Relaxed surfaces of Zn2WO4 (C2/c)

Miller indices refer to the conventional cell with roughly a = 8.0 Å, b = 10.9 Å, c = 4.8 Å, beta = 115.2°. A slab's termination, or an adsorbate's site, needn't be the most stable one. Unless it was free, the lattice is the bulk crystal's, which may come from another functional.

A (010) slab (16 O, 4 W and 8 Zn atoms), relaxed in r2SCAN:
28
Lattice="4.7867 0 0 -1.4095 7.1689 0 0 0 24.6669" pbc="T T F"
O 4.425 1.119 7.347
O 1.345 6.05 7.347
W 3.59 0 8.406
Zn 0.768 2.45 8.425
Zn 0.216 4.719 8.425
O 2.141 1.074 9.028
O -1.158 6.095 9.028
O -0.213 1.148 10.119
O 1.197 6.021 10.119
W 1.197 0 10.684
Zn 3.394 2.54 10.925
Zn 2.377 4.629 10.925
O 2.088 1.061 11.806
O -1.104 6.108 11.806
O -0.399 2.523 12.86
O 1.383 4.646 12.86
Zn 3.082 1.044 13.742
Zn 2.689 6.125 13.742
W 0.492 3.584 13.983
O 1.901 2.437 14.548
O -0.917 4.732 14.548
O -0.453 2.51 15.639
O 1.437 4.659 15.639
Zn 0.921 1.134 16.242
Zn 0.063 6.035 16.242
W 2.885 3.584 16.261
O 2.05 2.465 17.319
O 3.72 4.704 17.319

A (24-1) slab (40 O, 10 W and 20 Zn atoms), relaxed in r2SCAN:
70
Lattice="9.1926 0 0 -1.5693 9.3448 0 0 0 27.5781" pbc="T T F"
O -0.382 4.422 7.217
W -0.553 4.002 8.852
O 0.429 2.332 9.041
O 6.999 3.346 8.954
Zn 0.486 0.387 9.08
O 2.503 1.016 9.265
Zn 7.539 7.484 9.345
O 1.523 4.441 9.438
O 5.567 6.91 9.539
O -0.838 5.698 9.705
O 4.016 3.263 9.832
W 2.334 2.773 9.891
Zn 1.629 8.65 9.856
Zn 1.812 6.319 10.003
Zn 5.904 2.938 10.535
O 3.514 5.948 11.174
W 5.218 6.504 11.209
O 8.533 3.687 11.285
O 6.152 4.878 11.421
Zn 5.992 0.822 11.606
O 1.961 2.555 11.599
O 7.311 7.101 11.624
O 3.756 0.078 11.754
W 8.262 5.412 11.863
O 4.948 8.251 11.942
O 0.749 6.011 11.953
Zn -0.114 1.967 12.062
Zn 7.53 8.969 12.273
Zn 2.519 5.592 13.049
O 5.115 6.28 13.437
O 0.13 8.597 13.395
W 1.824 9.15 13.471
Zn 2.46 3.335 13.609
O 7.879 5.164 13.595
O 2.74 7.477 13.748
O 5.53 0.347 13.83
O 0.39 2.659 13.983
Zn 5.81 4.488 13.969
O 3.154 1.544 14.141
W 4.876 8.017 14.107
O 6.571 8.571 14.183
Zn 5.75 2.231 14.529
Zn -0.829 8.199 15.305
Zn -0.809 5.856 15.516
O 7.521 1.813 15.625
O 1.752 8.917 15.636
W 0.007 2.411 15.715
O 4.514 7.745 15.824
O 0.959 0.722 15.954
O 6.309 5.268 15.979
Zn 2.278 7.001 15.972
O 2.118 2.945 16.157
O -0.263 4.137 16.293
W 3.052 1.32 16.369
O 4.756 1.876 16.404
Zn 2.366 4.885 17.043
Zn 6.457 1.504 17.575
O 4.254 4.56 17.746
W 5.936 5.05 17.688
Zn 5.071 8.518 17.722
O -0.084 2.125 17.873
O 2.703 0.913 18.039
O 6.746 3.382 18.14
Zn 0.73 0.339 18.233
O 5.767 6.807 18.313
O 7.84 5.491 18.537
Zn 7.783 7.436 18.498
O 1.271 4.477 18.624
W -0.37 3.821 18.726
O -0.541 3.401 20.361

A (22-1) slab (32 O, 8 W and 16 Zn atoms), relaxed in r2SCAN:
56
Lattice="6.7398 0 0 2.2603 9.2021 0 0 0 27.0292" pbc="T T F"
O 5.803 7.993 7.301
O 1.068 3.655 8.286
O 3.363 5.142 8.516
O 8.172 7.114 8.716
Zn 0.858 1.813 8.796
O 6.265 5.632 8.917
W 6.065 7.548 8.916
Zn 5.029 4.124 8.961
W 1.664 5.214 8.991
Zn 2.665 8.69 9.082
Zn 4.58 1.899 9.552
O 4.385 7.673 9.611
O 6.765 9.138 9.697
O 2.456 2.073 10.379
O 1.723 4.986 10.741
O 6.578 7.126 11.253
O 2.233 8.607 11.268
O 4.775 1.479 11.744
Zn 4.056 7.449 11.671
W 7.283 8.751 11.799
Zn 6.642 5.251 11.867
W 2.586 1.788 12.126
O 5.113 9.118 12.143
Zn 5.85 3.091 12.236
Zn 3.183 5.385 12.355
O 0.892 1.948 12.662
O 3.289 3.424 12.776
O 8.002 5.546 13.467
O 7.42 8.525 13.562
O 3.133 1.445 14.254
O 5.53 2.921 14.367
Zn 5.499 8.686 14.674
Zn 0.572 1.778 14.794
W 3.836 3.081 14.903
O 3.57 4.953 14.886
W 1.4 5.32 15.23
Zn 8.781 8.82 15.162
O 1.648 3.39 15.285
Zn 4.626 6.622 15.358
O 6.45 5.464 15.761
O 2.104 6.945 15.776
O 6.96 9.085 16.288
O 3.966 2.796 16.651
O 1.918 4.932 17.332
O 4.298 6.398 17.418
Zn 1.842 2.97 17.477
Zn 6.018 5.381 17.947
W 7.019 8.857 18.039
Zn 1.393 0.745 18.069
W 2.617 6.523 18.113
O 2.418 8.439 18.112
Zn 5.564 3.056 18.233
O 7.251 6.957 18.314
O 5.319 8.929 18.513
O 5.354 1.214 18.743
O 2.879 6.078 19.728
